Relaxed structures: F-43m CuBr(110) on Fd-3m ZnAl2O4(110)

2 cells of CuBr(110) on 1 of ZnAl2O4(110), with [001] along [1-10]; the film is strained by +1.4% and +1.4% in the plane and −1.5% along its normal. The learned potential PET-MAD placed the film on the substrate, for up to three pairs of terminations. DFT then relaxed up to 6 Å on each side of the interface, with the rest of the substrate held and the rest of the film rigid, and the same atoms of each slab alone.

The interface (28 Al, 24 Br, 24 Cu, 56 O and 14 Zn atoms), relaxed in r2SCAN+rVV10:
146
Lattice="5.7 0 0 0 8.0611 0 0 0 57.6" pbc="T T F"
O 2.866 4.608 7.216
O 2.851 1.198 7.7
Al 2.853 3.015 7.747
Zn 2.852 5.989 8.525
Al 1.566 0.882 9.041
Al 4.135 0.881 9.046
O 1.526 2.832 8.973
O 4.173 2.827 8.981
O 1.37 7.19 8.971
O 4.332 7.191 8.973
Zn 5.697 3.913 9.106
O 0.002 0.923 10.032
Al 0.001 7.003 10.174
O 2.848 1.16 10.322
Al 2.848 3.041 10.441
O 2.85 4.896 10.478
O 0 5.151 10.48
Zn 0 1.968 11.745
O 1.558 3.135 11.786
O 4.139 3.135 11.787
Al 1.438 5.068 11.753
Al 4.261 5.068 11.753
O 1.243 6.94 11.758
O 4.456 6.94 11.758
Zn 2.85 7.971 11.824
O 2.85 4.924 13.023
O 0 5.153 13.023
Al 2.85 3.023 13.185
Al 0 7.053 13.185
O 0 0.893 13.347
O 2.85 1.122 13.347
Al 1.425 1.008 14.61
Al 4.275 1.008 14.61
O 1.587 2.908 14.61
O 4.113 2.908 14.61
Zn 0 4.03 14.61
Zn 2.85 6.046 14.61
O 1.263 7.168 14.61
O 4.437 7.168 14.61
O 0 0.893 15.873
O 2.85 1.122 15.873
Al 2.85 3.023 16.035
Al 0 7.053 16.035
O 2.85 4.924 16.197
O 0 5.153 16.197
Zn 2.85 0 17.46
Zn 0 2.015 17.46
O 1.587 3.137 17.46
O 4.113 3.137 17.46
Al 1.425 5.038 17.46
Al 4.275 5.038 17.46
O 1.263 6.939 17.46
O 4.437 6.939 17.46
O 2.85 4.924 18.723
O 0 5.153 18.723
Al 2.85 3.023 18.885
Al 0 7.053 18.885
O 0 0.893 19.047
O 2.85 1.122 19.047
Al 1.425 1.008 20.31
Al 4.275 1.008 20.31
O 1.587 2.908 20.31
O 4.113 2.908 20.31
Zn 0 4.03 20.31
Zn 2.85 6.046 20.31
O 1.263 7.168 20.31
O 4.437 7.168 20.31
O 0 0.893 21.573
O 2.85 1.122 21.573
Al 2.85 3.023 21.735
Al 0 7.053 21.735
O 2.85 4.924 21.897
O 0 5.153 21.897
O 1.571 3.143 23.128
O 4.131 3.142 23.129
Zn 2.849 7.969 23.092
Zn 0.003 2.004 23.164
Al 1.426 5.052 23.171
Al 4.275 5.053 23.171
O 1.242 6.928 23.159
O 4.459 6.929 23.159
O 2.851 4.915 24.433
Al 2.852 3.046 24.492
O 0 5.12 24.489
O 2.847 1.159 24.592
Al 0.001 7.001 24.709
O 0.01 0.949 24.847
Al 4.164 0.928 25.831
Al 1.545 0.917 25.852
O 4.151 2.838 25.918
O 1.572 2.861 25.913
O 1.363 7.222 25.896
O 4.33 7.234 25.89
Zn 5.698 4.001 26.072
Zn 2.833 6.028 26.164
O 2.851 1.187 27.238
Al 2.849 3.039 27.195
O 2.964 4.703 27.588
Cu 4.208 5.761 28.586
Br 0.09 3.406 28.651
Br 0.034 7.501 28.846
Cu 3.399 0.114 28.874
Cu 1.458 3.576 30.65
Cu 1.666 7.516 30.65
Br 2.889 1.561 30.797
Br 2.926 5.473 30.862
Cu 4.436 1.448 32.718
Br 0.087 3.478 32.684
Br 0.126 7.529 32.674
Cu 4.478 5.524 32.753
Br 2.942 1.472 34.657
Cu 1.556 3.486 34.654
Br 2.942 5.503 34.657
Cu 1.556 7.516 34.654
Cu 4.406 1.47 36.613
Br 0.092 3.488 36.615
Cu 4.406 5.501 36.613
Br 0.092 7.518 36.615
Br 2.942 1.472 38.574
Cu 1.556 3.486 38.571
Br 2.942 5.503 38.574
Cu 1.556 7.516 38.571
Cu 4.406 1.47 40.529
Br 0.092 3.488 40.532
Cu 4.406 5.501 40.529
Br 0.092 7.518 40.532
Br 2.942 1.472 42.49
Cu 1.556 3.486 42.487
Br 2.942 5.503 42.49
Cu 1.556 7.516 42.487
Cu 4.406 1.47 44.446
Br 0.092 3.488 44.449
Cu 4.406 5.501 44.446
Br 0.092 7.518 44.449
Br 2.781 1.483 46.262
Br 2.781 5.513 46.262
Cu 1.432 3.493 46.646
Cu 1.432 7.523 46.646
Br 5.445 3.536 48.342
Br 5.445 7.567 48.342
Cu 3.872 1.535 48.42
Cu 3.872 5.566 48.42
Cu 2.078 3.49 49.183
Cu 2.078 7.52 49.183
Br 2.6 1.477 50.411
Br 2.6 5.507 50.411

The strained slab of F-43m CuBr(110) alone (24 Br and 24 Cu atoms), relaxed in r2SCAN+rVV10:
48
Lattice="5.7 0 0 0 8.0611 0 0 0 35.84" pbc="T T F"
Br 5.484 3.416 7.101
Br 5.493 7.452 7.091
Cu 4.731 1.371 8.18
Cu 4.748 5.415 8.181
Cu 1.005 4.014 9.05
Cu 0.992 8.037 9.061
Br 2.578 1.795 9.167
Br 2.585 5.833 9.166
Cu 4.317 1.394 10.77
Cu 4.315 5.417 10.767
Br 5.649 3.463 11.182
Br 5.643 7.492 11.186
Br 2.963 1.448 12.995
Cu 1.577 3.461 12.992
Br 2.963 5.478 12.995
Cu 1.577 7.492 12.992
Cu 4.427 1.446 14.951
Br 0.113 3.463 14.954
Cu 4.427 5.477 14.951
Br 0.113 7.494 14.954
Br 2.963 1.448 16.912
Cu 1.577 3.461 16.909
Br 2.963 5.478 16.912
Cu 1.577 7.492 16.909
Cu 4.427 1.446 18.867
Br 0.113 3.463 18.87
Cu 4.427 5.477 18.867
Br 0.113 7.494 18.87
Br 2.963 1.448 20.829
Cu 1.577 3.461 20.826
Br 2.963 5.478 20.829
Cu 1.577 7.492 20.826
Cu 4.427 1.446 22.784
Br 0.113 3.463 22.787
Cu 4.427 5.477 22.784
Br 0.113 7.494 22.787
Br 2.802 1.458 24.6
Br 2.802 5.489 24.6
Cu 1.453 3.468 24.984
Cu 1.453 7.499 24.984
Br 5.466 3.512 26.681
Br 5.466 7.542 26.681
Cu 3.893 1.511 26.759
Cu 3.893 5.541 26.759
Cu 2.099 3.465 27.521
Cu 2.099 7.496 27.521
Br 2.621 1.452 28.749
Br 2.621 5.483 28.749
